Relaxed structures: R3m ZrCl2(0001) on Fd-3m Ge(111)

4 cells of ZrCl2(0001) on 3 of Ge(111), with [11-20] along [1-21]; the film is strained by +2.2% and +2.2% in the plane and −0.8% along its normal. The learned potential PET-MAD placed the film on the substrate, for up to three pairs of terminations. DFT then relaxed up to 6 Å on each side of the interface, with the rest of the substrate held and the rest of the film rigid, and the same atoms of each slab alone.

The interface (32 Cl, 42 Ge, 3 H and 16 Zr atoms), relaxed in r2SCAN+rVV10:
93
Lattice="0 6.9296 0 -6.0012 -3.4648 0 0 0 61.44" pbc="T T F"
H -5.991 1.156 6.763
H -1.99 1.156 6.763
H -3.99 4.621 6.763
Ge -5.992 1.157 8.305
Ge -1.992 1.157 8.305
Ge -3.992 4.622 8.305
Ge -5.993 -1.153 9.084
Ge -3.993 2.312 9.084
Ge -1.992 5.776 9.084
Ge -5.994 -1.154 11.529
Ge -3.993 2.311 11.529
Ge -1.993 5.775 11.529
Ge -3.994 0.001 12.351
Ge -5.994 3.465 12.351
Ge -1.993 3.465 12.351
Ge -4.001 0 14.8
Ge 0 0 14.8
Ge -2 3.465 14.8
Ge -4.001 -2.31 15.617
Ge -2 1.155 15.617
Ge 0 4.62 15.617
Ge -4.001 -2.31 18.067
Ge -2 1.155 18.067
Ge 0 4.62 18.067
Ge -2 -1.155 18.883
Ge -4.001 2.31 18.883
Ge 0 2.31 18.883
Ge -2 -1.155 21.333
Ge -4.001 2.31 21.333
Ge 0 2.31 21.333
Ge -4.001 0 22.15
Ge 0 0 22.15
Ge -2 3.465 22.15
Ge -4.007 0.004 24.608
Ge -0.004 0.001 24.608
Ge -2.007 3.467 24.608
Ge -4.008 -2.312 25.444
Ge -2.014 1.161 25.439
Ge -0.003 4.626 25.446
Ge -4.013 -2.186 27.928
Ge -1.899 1.103 27.92
Ge -0.108 4.55 27.93
Ge -4.013 2.313 28.177
Ge -2.011 -1.146 28.968
Ge -0.015 2.309 28.998
Cl -4.027 -1.137 32.081
Cl -1.02 0.597 32.081
Cl -4.023 2.326 32.051
Cl -1.022 4.054 32.08
Zr -3.021 0.59 33.749
Zr -3.022 4.063 33.749
Zr -0.027 5.791 33.749
Zr -0.023 2.326 33.758
Cl -4.021 -1.138 35.439
Cl -1.024 0.592 35.439
Cl -4.023 2.326 35.429
Cl -1.025 4.061 35.439
Cl -5.023 -2.873 38.458
Cl -2.023 -1.14 38.458
Cl -5.023 0.592 38.458
Cl -2.023 2.324 38.458
Zr -4.023 -1.141 40.146
Zr -1.023 0.591 40.146
Zr -4.023 2.323 40.146
Zr -1.023 4.056 40.146
Cl -5.024 -2.875 41.833
Cl -2.023 -1.143 41.833
Cl -5.024 0.59 41.833
Cl -2.023 2.322 41.833
Cl -3.023 0.592 44.878
Cl -0.022 2.324 44.878
Cl -3.023 4.057 44.878
Cl -0.022 5.789 44.878
Zr -5.023 -2.874 46.565
Zr -2.023 -1.141 46.565
Zr -5.023 0.591 46.565
Zr -2.023 2.323 46.565
Cl -3.023 0.59 48.252
Cl -0.023 2.322 48.252
Cl -3.023 4.055 48.252
Cl -0.023 5.787 48.252
Cl -4.025 -1.144 51.278
Cl -1.024 0.588 51.278
Cl -4.025 2.32 51.278
Cl -1.024 4.053 51.278
Zr -3.025 0.588 52.963
Zr -0.024 2.32 52.963
Zr -3.025 4.052 52.963
Zr -0.024 5.785 52.963
Cl -4.025 -1.148 54.654
Cl -1.024 0.585 54.654
Cl -4.025 2.317 54.654
Cl -1.024 4.05 54.654

The strained slab of R3m ZrCl2(0001) alone (32 Cl and 16 Zr atoms), relaxed in r2SCAN+rVV10:
48
Lattice="0 6.9296 0 -6.0012 -3.4648 0 0 0 35.84" pbc="T T F"
Cl -4.029 -1.141 6.617
Cl -1.029 0.592 6.618
Cl -4.028 2.325 6.617
Cl -1.028 4.056 6.617
Zr -3.03 0.596 8.31
Zr -0.029 2.328 8.31
Zr -3.029 4.059 8.31
Zr -0.028 5.791 8.309
Cl -4.03 -1.139 10
Cl -1.03 0.594 9.999
Cl -4.03 2.326 10
Cl -1.029 4.059 10
Cl -5.023 -2.873 13.028
Cl -2.023 -1.141 13.028
Cl -5.023 0.592 13.028
Cl -2.023 2.324 13.028
Zr -4.023 -1.142 14.716
Zr -1.023 0.591 14.716
Zr -4.023 2.323 14.716
Zr -1.023 4.055 14.716
Cl -5.024 -2.875 16.402
Cl -2.023 -1.143 16.402
Cl -5.024 0.589 16.402
Cl -2.023 2.322 16.402
Cl -3.023 0.592 19.448
Cl -0.022 2.324 19.448
Cl -3.023 4.056 19.448
Cl -0.022 5.789 19.448
Zr -5.023 -2.874 21.135
Zr -2.023 -1.142 21.135
Zr -5.023 0.591 21.135
Zr -2.023 2.323 21.135
Cl -3.023 0.589 22.822
Cl -0.023 2.322 22.822
Cl -3.023 4.054 22.822
Cl -0.023 5.787 22.822
Cl -4.025 -1.145 25.848
Cl -1.024 0.588 25.848
Cl -4.025 2.32 25.848
Cl -1.024 4.052 25.848
Zr -3.025 0.587 27.533
Zr -0.024 2.32 27.533
Zr -3.025 4.052 27.533
Zr -0.024 5.784 27.533
Cl -4.025 -1.148 29.224
Cl -1.024 0.584 29.224
Cl -4.025 2.317 29.224
Cl -1.024 4.049 29.224
